Relaxed structures from a DFT study of Sb on Ge's site at the perfect screw dislocation in Ge (Fd-3m)

They can include metastable forms and reference structures, such as a clean host or a free molecule. Learned potentials proposed many of the starting structures, and made any amorphous part.

The defect in the dipole's cell (Ge575Sb, charge -1), relaxed in r2SCAN:
576
Lattice="21.2816 -19.7002 2.0054 20.7081 19.7002 -2.014 0 0 16.0607" pbc="T T T"
Ge 30.165 10.266 -0.981
Ge 27.833 9.487 -0.754
Ge 13.867 6.9 -0.659
Ge 13.872 9.357 -0.727
Ge 16.191 10.196 -0.587
Ge 23.175 10.284 -0.558
Ge 16.191 12.654 -0.561
Ge 25.489 13.592 -0.6
Ge 18.555 6.131 -0.488
Ge 25.515 6.194 -0.545
Ge 20.867 6.979 -0.471
Ge 20.858 9.439 -0.519
Ge 23.169 12.746 -0.513
Ge 18.504 13.503 -0.477
Ge 23.216 2.889 -0.301
Ge 18.586 3.675 -0.338
Ge 18.482 15.962 -0.346
Ge 20.787 16.819 -0.318
Ge 20.721 19.274 -0.067
Ge 14.19 -0.476 0.049
Ge 16.448 0.377 -0.032
Ge 40.815 0.401 -0.009
Ge 5.84 0.473 0.092
Ge 30.07 0.559 0.301
Ge 25.753 -3.665 0.407
Ge 14.116 -2.939 0.37
Ge 5.716 2.921 0.376
Ge 36.057 3.629 0.374
Ge 28.071 -2.815 0.554
Ge 33.743 2.76 0.563
Ge 8.049 3.669 0.629
Ge 11.838 -3.876 0.666
Ge 8.047 6.148 0.732
Ge 11.825 -6.295 0.752
Ge 30.461 -6.971 0.868
Ge 31.324 7.029 0.948
Ge 10.36 9.418 1.007
Ge 31.343 9.475 0.994
Ge 9.469 -6.978 1.099
Ge 10.361 6.951 1.09
Ge 32.776 -6.167 1.218
Ge 28.978 6.295 1.25
Ge 12.696 10.191 1.231
Ge 32.78 -3.686 1.315
Ge 26.672 10.295 1.303
Ge 7.067 -2.773 1.444
Ge 12.754 2.796 1.406
Ge 28.916 3.877 1.374
Ge 15.051 6.102 1.398
Ge 17.366 9.389 1.436
Ge 24.347 9.472 1.435
Ge 26.674 12.763 1.358
Ge 15.014 13.479 1.425
Ge 35.112 -2.936 1.548
Ge 22.039 6.165 1.547
Ge 17.373 6.933 1.492
Ge 24.352 7.013 1.472
Ge 19.68 10.239 1.487
Ge 19.672 12.697 1.525
Ge 21.985 13.543 1.518
Ge 4.753 -3.64 1.566
Ge 26.661 2.923 1.633
Ge 15.071 3.642 1.552
Ge 10.755 -0.57 1.674
Ge 19.756 2.853 1.709
Ge 22.059 3.705 1.693
Ge 21.955 16 1.658
Ge 34.977 -0.484 1.81
Ge 26.629 0.457 1.923
Ge 17.541 -0.455 2.037
Ge 24.373 -0.401 2.001
Ge 2.294 0.437 1.983
Ge 12.971 0.368 1.964
Ge 19.842 0.4 1.985
Ge 37.298 0.373 1.962
Ge 6.973 -0.342 2.123
Ge 20.054 -16.844 2.271
Ge 22.355 -15.985 2.293
Ge 22.237 -3.7 2.303
Ge 17.596 -2.911 2.275
Ge 24.541 -2.847 2.345
Ge 37.25 2.824 2.328
Ge 22.323 -13.526 2.432
Ge 19.956 -7 2.438
Ge 22.27 -6.157 2.448
Ge 15.29 -3.754 2.38
Ge 4.549 3.74 2.39
Ge 17.659 -12.762 2.477
Ge 24.636 -12.685 2.512
Ge 17.65 -10.301 2.529
Ge 24.635 -10.225 2.544
Ge 19.967 -9.459 2.482
Ge 15.302 -6.21 2.525
Ge 15.339 -13.605 2.579
Ge 26.956 -6.923 2.619
Ge 10.626 -2.896 2.611
Ge 12.981 -9.492 2.745
Ge 26.951 -9.381 2.684
Ge 12.989 -7.042 2.747
Ge 29.311 -3.652 2.688
Ge 32.517 3.657 2.68
Ge 29.293 -6.126 2.813
Ge 9.204 3.005 2.762
Ge 32.532 6.122 2.845
Ge 30.091 0.601 2.944
Ge 9.104 0.595 3.048
Ge 30.162 10.293 3.051
Ge 33.98 -7.055 3.223
Ge 8.298 -6.121 3.176
Ge 11.55 6.111 3.169
Ge 8.317 -3.651 3.292
Ge 31.625 -2.892 3.346
Ge 30.176 3.011 3.257
Ge 11.554 3.641 3.315
Ge 27.831 7.033 3.318
Ge 13.865 9.394 3.293
Ge 27.835 9.493 3.297
Ge 13.872 6.929 3.362
Ge 16.193 10.202 3.421
Ge 16.187 12.657 3.44
Ge 25.483 13.58 3.404
Ge 18.546 6.124 3.527
Ge 25.513 6.204 3.482
Ge 20.861 6.973 3.541
Ge 20.854 9.432 3.494
Ge 23.17 10.277 3.456
Ge 23.166 12.736 3.5
Ge 18.498 13.51 3.537
Ge 36.284 -3.761 3.555
Ge 3.549 -2.839 3.633
Ge 16.262 2.815 3.621
Ge 25.512 3.746 3.631
Ge 38.592 -2.916 3.68
Ge 23.217 2.89 3.731
Ge 18.572 3.666 3.676
Ge 18.477 15.971 3.669
Ge 20.782 16.821 3.699
Ge 38.539 -0.456 3.913
Ge 27.965 -0.344 3.874
Ge 3.384 -0.395 3.98
Ge 21.003 -0.425 4.025
Ge 16.309 0.369 3.99
Ge 23.285 0.436 3.998
Ge 33.971 0.377 3.957
Ge 40.84 0.399 3.975
Ge 20.702 19.275 3.973
Ge 13.991 -0.491 4.099
Ge 5.64 0.458 4.072
Ge 23.529 -16.81 4.272
Ge 18.859 -16.03 4.304
Ge 18.764 -3.733 4.301
Ge 21.069 -2.879 4.278
Ge 31.761 -0.569 4.289
Ge 21.15 -12.722 4.45
Ge 18.79 -6.19 4.439
Ge 25.743 -3.644 4.419
Ge 14.114 -2.939 4.385
Ge 5.718 2.92 4.392
Ge 36.058 3.639 4.406
Ge 18.834 -13.569 4.461
Ge 25.808 -13.504 4.522
Ge 21.141 -10.261 4.492
Ge 23.46 -9.418 4.536
Ge 16.476 -7.029 4.52
Ge 23.453 -6.956 4.482
Ge 28.059 -2.78 4.539
Ge 14.157 -12.786 4.635
Ge 16.478 -9.489 4.553
Ge 25.773 -6.111 4.579
Ge 11.782 -3.686 4.642
Ge 33.737 2.795 4.579
Ge 28.129 -12.688 4.695
Ge 14.163 -10.331 4.699
Ge 28.13 -10.231 4.708
Ge 7.995 3.857 4.684
Ge 11.78 -6.164 4.755
Ge 8.002 6.276 4.763
Ge 30.465 -6.988 4.889
Ge 31.351 6.96 4.922
Ge 30.458 -9.449 4.963
Ge 10.364 9.424 5.024
Ge 31.35 9.425 4.986
Ge 9.461 -6.948 5.133
Ge 10.356 6.964 5.099
Ge 32.821 -6.3 5.218
Ge 32.833 -3.88 5.291
Ge 29.035 6.154 5.268
Ge 12.693 10.205 5.277
Ge 26.651 10.322 5.32
Ge 7.075 -2.811 5.425
Ge 29.03 3.674 5.388
Ge 15.049 6.087 5.411
Ge 17.363 9.392 5.449
Ge 26.655 12.777 5.379
Ge 15.023 13.455 5.442
Ge 12.763 2.758 5.453
Ge 17.369 6.931 5.508
Ge 24.342 7.014 5.491
Ge 24.339 9.473 5.453
Ge 19.681 10.238 5.5
Ge 19.675 12.699 5.535
Ge 21.99 13.548 5.53
Ge 4.758 -3.659 5.569
Ge 35.118 -2.953 5.564
Ge 26.7 2.922 5.633
Ge 15.078 3.621 5.572
Ge 22.029 6.169 5.562
Ge 9.071 0.549 5.69
Ge 19.745 2.854 5.723
Ge 22.046 3.711 5.708
Ge 21.964 16.008 5.67
Ge 35.195 -0.491 5.864
Ge 26.83 0.472 5.904
Ge 17.535 -0.459 6.003
Ge 6.855 -0.388 5.99
Ge 24.512 -0.392 6.01
Ge 2.293 0.434 6.049
Ge 19.817 0.4 5.974
Ge 37.449 0.369 5.983
Ge 12.853 0.323 6.127
Ge 20.049 -16.847 6.27
Ge 22.354 -15.996 6.298
Ge 22.247 -3.691 6.321
Ge 17.587 -2.913 6.282
Ge 37.283 2.816 6.332
Ge 22.328 -13.536 6.444
Ge 15.283 -3.762 6.399
Ge 24.558 -2.839 6.371
Ge 4.546 3.739 6.399
Ge 17.655 -12.757 6.494
Ge 24.642 -12.693 6.526
Ge 17.651 -10.297 6.546
Ge 19.968 -9.455 6.5
Ge 19.96 -6.995 6.457
Ge 15.3 -6.219 6.531
Ge 22.276 -6.15 6.466
Ge 15.337 -13.6 6.599
Ge 24.633 -10.235 6.558
Ge 26.95 -6.955 6.627
Ge 9.203 2.872 6.631
Ge 12.974 -9.496 6.726
Ge 26.958 -9.42 6.692
Ge 12.978 -7.036 6.71
Ge 29.27 -3.665 6.671
Ge 32.511 3.633 6.733
Ge 29.272 -6.136 6.82
Ge 10.625 -3.023 6.774
Ge 31.725 -0.619 6.93
Ge 32.522 6.108 6.866
Ge 30.169 10.258 7.049
Ge 10.725 -0.614 7.062
Ge 8.274 -6.113 7.205
Ge 31.623 -3.029 7.215
Ge 11.528 6.105 7.178
Ge 33.976 -7.04 7.29
Ge 8.275 -3.649 7.343
Ge 11.512 3.632 7.299
Ge 27.832 7.031 7.275
Ge 13.871 9.358 7.303
Ge 27.835 9.483 7.275
Ge 30.198 2.889 7.417
Ge 13.866 6.9 7.371
Ge 16.19 10.195 7.44
Ge 25.485 13.594 7.433
Ge 18.552 6.134 7.544
Ge 25.519 6.195 7.485
Ge 20.855 9.44 7.513
Ge 23.171 10.287 7.474
Ge 16.191 12.653 7.463
Ge 23.165 12.748 7.519
Ge 36.296 -3.797 7.553
Ge 3.567 -2.841 7.638
Ge 16.277 2.823 7.648
Ge 25.528 3.738 7.635
Ge 20.865 6.981 7.561
Ge 18.503 13.501 7.552
Ge 38.59 -2.922 7.703
Ge 23.223 2.89 7.729
Ge 18.581 3.677 7.696
Ge 18.482 15.959 7.683
Ge 20.786 16.818 7.71
Ge 33.873 0.304 7.813
Ge 38.546 -0.467 7.975
Ge 3.523 -0.392 8.004
Ge 20.981 -0.424 8.013
Ge 27.857 -0.387 8.034
Ge 16.446 0.377 7.999
Ge 23.282 0.433 7.964
Ge 40.825 0.397 8.015
Ge 20.725 19.272 7.963
Ge 14.188 -0.476 8.08
Ge 5.839 0.475 8.122
Ge 23.523 -16.808 8.291
Ge 18.879 -16.025 8.315
Ge 18.756 -3.728 8.313
Ge 21.062 -2.878 8.29
Ge 30.076 0.553 8.317
Ge 25.751 -3.667 8.435
Ge 14.115 -2.94 8.401
Ge 5.715 2.922 8.406
Ge 36.078 3.621 8.398
Ge 18.841 -13.568 8.47
Ge 25.811 -13.503 8.545
Ge 21.154 -12.722 8.459
Ge 21.144 -10.263 8.504
Ge 23.46 -9.422 8.549
Ge 16.466 -7.031 8.536
Ge 23.452 -6.963 8.498
Ge 18.781 -6.187 8.454
Ge 14.144 -12.776 8.65
Ge 16.473 -9.491 8.57
Ge 25.771 -6.128 8.591
Ge 28.067 -2.819 8.582
Ge 33.781 2.718 8.56
Ge 14.145 -10.308 8.711
Ge 11.836 -3.876 8.696
Ge 8.048 3.669 8.659
Ge 28.123 -12.668 8.761
Ge 28.126 -10.215 8.754
Ge 11.824 -6.295 8.782
Ge 8.046 6.148 8.763
Ge 30.459 -6.978 8.898
Ge 31.352 6.97 8.946
Ge 30.462 -9.443 8.979
Ge 10.359 9.416 9.039
Ge 31.356 9.432 9.005
Ge 9.469 -6.983 9.128
Ge 10.36 6.95 9.121
Ge 32.775 -6.179 9.248
Ge 32.78 -3.702 9.345
Ge 28.995 6.278 9.271
Ge 12.696 10.188 9.263
Ge 26.674 10.292 9.332
Ge 12.751 2.796 9.437
Ge 28.978 3.857 9.365
Ge 15.05 6.104 9.429
Ge 26.673 12.76 9.387
Ge 7.062 -2.765 9.473
Ge 17.37 6.937 9.523
Ge 24.355 7.012 9.502
Ge 17.362 9.394 9.468
Ge 24.347 9.472 9.464
Ge 19.678 10.24 9.518
Ge 15.018 13.463 9.457
Ge 21.982 13.545 9.55
Ge 4.75 -3.637 9.598
Ge 35.131 -3.006 9.56
Ge 26.701 2.92 9.644
Ge 15.068 3.643 9.584
Ge 22.04 6.165 9.577
Ge 19.669 12.698 9.557
Ge 10.752 -0.569 9.704
Ge 19.757 2.854 9.738
Ge 22.062 3.705 9.721
Ge 21.951 16.002 9.691
Ge 35.035 -0.577 9.792
Ge 24.38 -0.4 10.03
Ge 2.296 0.438 10.013
Ge 12.969 0.368 9.994
Ge 19.841 0.4 10.015
Ge 37.323 0.353 9.987
Ge 26.638 0.456 9.952
Ge 17.54 -0.456 10.068
Ge 6.969 -0.337 10.157
Ge 20.061 -16.848 10.282
Ge 22.358 -15.985 10.313
Ge 22.238 -3.701 10.332
Ge 17.595 -2.912 10.306
Ge 37.301 2.811 10.323
Ge 15.288 -3.757 10.411
Ge 24.543 -2.847 10.375
Ge 4.547 3.741 10.419
Ge 22.323 -13.528 10.459
Ge 17.658 -12.766 10.505
Ge 24.636 -12.687 10.541
Ge 19.967 -9.461 10.512
Ge 19.956 -7.002 10.468
Ge 22.27 -6.158 10.478
Ge 15.337 -13.611 10.598
Ge 17.649 -10.304 10.559
Ge 24.634 -10.227 10.573
Ge 26.953 -6.929 10.649
Ge 15.301 -6.214 10.555
Ge 10.623 -2.896 10.64
Ge 26.949 -9.385 10.714
Ge 29.304 -3.664 10.712
Ge 32.505 3.651 10.654
Ge 12.983 -9.498 10.772
Ge 12.987 -7.047 10.776
Ge 29.289 -6.135 10.842
Ge 9.201 3.006 10.794
Ge 32.543 6.117 10.886
Ge 30.102 0.596 10.958
Ge 9.101 0.596 11.079
Ge 30.172 10.274 11.065
Ge 8.297 -6.123 11.202
Ge 11.549 6.112 11.201
Ge 33.98 -7.059 11.257
Ge 8.312 -3.65 11.318
Ge 30.177 3.004 11.299
Ge 11.551 3.641 11.347
Ge 27.842 7.022 11.341
Ge 13.864 9.395 11.326
Ge 27.842 9.483 11.321
Ge 31.616 -2.917 11.374
Ge 13.872 6.93 11.394
Ge 25.483 13.579 11.433
Ge 25.521 6.2 11.508
Ge 20.854 9.432 11.524
Ge 16.191 10.205 11.459
Ge 23.17 10.277 11.486
Ge 16.184 12.661 11.483
Ge 23.165 12.737 11.53
Ge 36.293 -3.784 11.588
Ge 25.534 3.742 11.645
Ge 18.546 6.126 11.557
Ge 20.861 6.973 11.571
Ge 18.497 13.51 11.571
Ge 38.595 -2.924 11.712
Ge 3.544 -2.837 11.664
Ge 16.261 2.815 11.651
Ge 18.573 3.666 11.704
Ge 18.475 15.97 11.706
Ge 20.778 16.823 11.733
Ge 23.232 2.891 11.752
Ge 38.548 -0.465 11.947
Ge 27.975 -0.344 11.904
Ge 34.015 0.177 11.919
Ge 3.38 -0.393 12.013
Ge 16.308 0.369 12.02
Ge 23.29 0.436 12.027
Ge 40.846 0.397 12.006
Ge 20.698 19.277 12.01
Ge 13.989 -0.492 12.129
Ge 21.007 -0.424 12.054
Ge 5.636 0.462 12.104
Ge 23.527 -16.809 12.298
Ge 18.895 -16.031 12.324
Ge 18.766 -3.732 12.331
Ge 21.072 -2.879 12.308
Ge 31.75 -0.599 12.306
Ge 25.746 -3.644 12.448
Ge 14.113 -2.94 12.415
Ge 5.713 2.923 12.424
Ge 36.212 3.683 12.41
Ge 18.837 -13.569 12.488
Ge 21.152 -12.721 12.479
Ge 21.144 -10.26 12.521
Ge 16.477 -7.029 12.55
Ge 23.454 -6.956 12.512
Ge 18.791 -6.189 12.469
Ge 25.808 -13.503 12.552
Ge 16.482 -9.488 12.584
Ge 23.462 -9.418 12.565
Ge 25.773 -6.111 12.609
Ge 28.062 -2.782 12.566
Ge 14.163 -12.785 12.656
Ge 28.128 -12.689 12.725
Ge 14.165 -10.329 12.729
Ge 28.129 -10.232 12.739
Ge 11.779 -3.688 12.671
Sb 33.769 2.721 12.736
Ge 7.991 3.858 12.715
Ge 11.78 -6.167 12.783
Ge 8.001 6.277 12.793
Ge 30.463 -6.99 12.921
Ge 30.457 -9.45 12.994
Ge 31.347 6.971 12.956
Ge 31.348 9.433 13.016
Ge 10.355 6.965 13.131
Ge 10.364 9.425 13.055
Ge 9.463 -6.963 13.15
Ge 32.819 -6.303 13.252
Ge 32.834 -3.884 13.328
Ge 29.034 6.153 13.303
Ge 12.692 10.206 13.31
Ge 26.656 10.317 13.345
Ge 29.018 3.674 13.427
Ge 15.049 6.087 13.441
Ge 26.658 12.773 13.406
Ge 7.073 -2.811 13.453
Ge 12.763 2.757 13.483
Ge 17.37 6.931 13.539
Ge 24.345 7.011 13.517
Ge 17.364 9.392 13.483
Ge 24.342 9.471 13.48
Ge 19.682 10.237 13.531
Ge 15.02 13.466 13.488
Ge 4.756 -3.66 13.597
Ge 35.126 -2.984 13.599
Ge 15.079 3.62 13.602
Ge 22.032 6.168 13.59
Ge 19.675 12.698 13.568
Ge 21.991 13.547 13.561
Ge 9.071 0.549 13.72
Ge 19.75 2.854 13.748
Ge 26.692 2.92 13.665
Ge 22.054 3.71 13.731
Ge 21.963 16.008 13.701
Ge 35.205 -0.534 13.911
Ge 26.834 0.473 13.933
Ge 17.536 -0.459 14.032
Ge 6.854 -0.387 14.018
Ge 24.516 -0.392 14.039
Ge 19.819 0.399 14.002
Ge 37.447 0.365 14.012
Ge 2.289 0.435 14.083
Ge 12.853 0.323 14.158
Ge 20.058 -16.85 14.304
Ge 22.36 -15.995 14.33
Ge 17.588 -2.912 14.312
Ge 15.284 -3.761 14.429
Ge 22.25 -3.689 14.352
Ge 24.562 -2.839 14.401
Ge 37.307 2.814 14.388
Ge 4.543 3.741 14.433
Ge 22.329 -13.535 14.474
Ge 17.671 -12.744 14.526
Ge 19.975 -9.448 14.53
Ge 19.964 -6.99 14.488
Ge 22.279 -6.148 14.496
Ge 15.348 -13.566 14.629
Ge 24.643 -12.691 14.557
Ge 17.659 -10.286 14.578
Ge 24.634 -10.233 14.589
Ge 15.301 -6.218 14.561
Ge 26.959 -9.417 14.722
Ge 12.979 -7.035 14.739
Ge 26.951 -6.951 14.657
Ge 29.274 -3.658 14.7
Ge 9.202 2.872 14.66
Ge 12.975 -9.495 14.756
Ge 10.626 -3.024 14.805
Ge 29.274 -6.13 14.851
Ge 32.357 3.777 14.941
Ge 32.5 6.211 14.944
Ge 31.724 -0.596 14.954
Ge 10.725 -0.614 15.093
Ge 8.278 -6.121 15.228
Ge 31.626 -3.011 15.244
Ge 11.529 6.105 15.208
Ge 33.976 -7.037 15.324
Ge 11.512 3.632 15.33
Ge 27.825 7.035 15.306
Ge 8.276 -3.654 15.366
Ge 30.108 2.912 15.508
Ge 36.288 -3.781 15.612
Ge 38.586 -2.916 15.739
Ge 3.568 -2.842 15.669
Ge 16.281 2.823 15.677
Ge 25.518 3.737 15.666
Ge 33.866 0.352 15.82
Ge 38.532 -0.461 16.017
Ge 3.523 -0.393 16.035
Ge 20.981 -0.424 16.042
Ge 23.281 0.432 15.992
Ge 27.855 -0.384 16.069
Ge 23.519 -16.807 16.327
Ge 18.758 -3.725 16.343
Ge 21.064 -2.877 16.319
Ge 18.896 -16.024 16.354
Ge 18.844 -13.566 16.505
Ge 21.156 -12.72 16.491
Ge 21.146 -10.261 16.536
Ge 23.453 -6.961 16.529
Ge 18.783 -6.184 16.484
Ge 25.81 -13.502 16.577
Ge 16.477 -9.483 16.601
Ge 23.462 -9.42 16.58
Ge 16.469 -7.025 16.567
Ge 25.772 -6.126 16.622
Ge 14.149 -12.763 16.695
Ge 14.149 -10.296 16.742
Ge 28.123 -12.666 16.792
Ge 28.127 -10.212 16.785
Ge 30.463 -9.439 17.01
